Relaxed crystal structures

TaMnSi (Pnma), relaxed in PBE:
{"group": "Pnma", "cell": {"a": 6.339, "b": 3.555, "c": 7.438}, "sites": [["Ta", "4c", 0.0332, 0.25, 0.1722], ["Mn", "4c", 0.1384, 0.25, 0.5615], ["Si", "4c", 0.2662, 0.25, 0.8698]]}
